Relaxed crystal structures

LuAuSe2 (C2/m), relaxed in r2SCAN+rVV10:
{"group": "C2/m", "cell": {"a": 7.107, "b": 4.068, "c": 8.003, "beta": 75.31}, "sites": [["Lu", "2a", 0, 0, 0], ["Au", "2d", 0.5, 0, 0.5], ["Se", "4i", 0.6141, 0, 0.1912]]}

TlAuSe2 (P21/c), relaxed in r2SCAN+rVV10:
{"group": "P2_1/c", "cell": {"a": 8.165, "b": 7.673, "c": 6.942, "beta": 97.86}, "sites": [["Tl", "4e", 0.2094, 0.1342, 0.0399], ["Au", "4e", 0.3117, 0.6357, 0.9949], ["Se", "4e", 0.1273, 0.6956, 0.2459], ["Se", "4e", 0.4839, 0.0601, 0.7244]]}

TlReSe2 (R3), relaxed in r2SCAN+rVV10:
{"group": "R3", "cell": {"a": 12.667, "c": 14.324}, "sites": [["Tl", "9b", 0.2162, 0.1834, 0.643], ["Tl", "9b", 0.784, 0.827, 0.3863], ["Re", "9b", 0.1396, 0.0649, 0.0592], ["Re", "9b", 0.8614, 0.9327, 0.9114], ["Se", "3a", 0, 0, 0.2023], ["Se", "3a", 0, 0, 0.7716], ["Se", "9b", 0.1453, 0.2665, 0.0592], ["Se", "9b", 0.8652, 0.7363, 0.9081], ["Se", "9b", 0.364, 0.1601, 0.1172], ["Se", "3a", 0, 0, 0.5079]]}
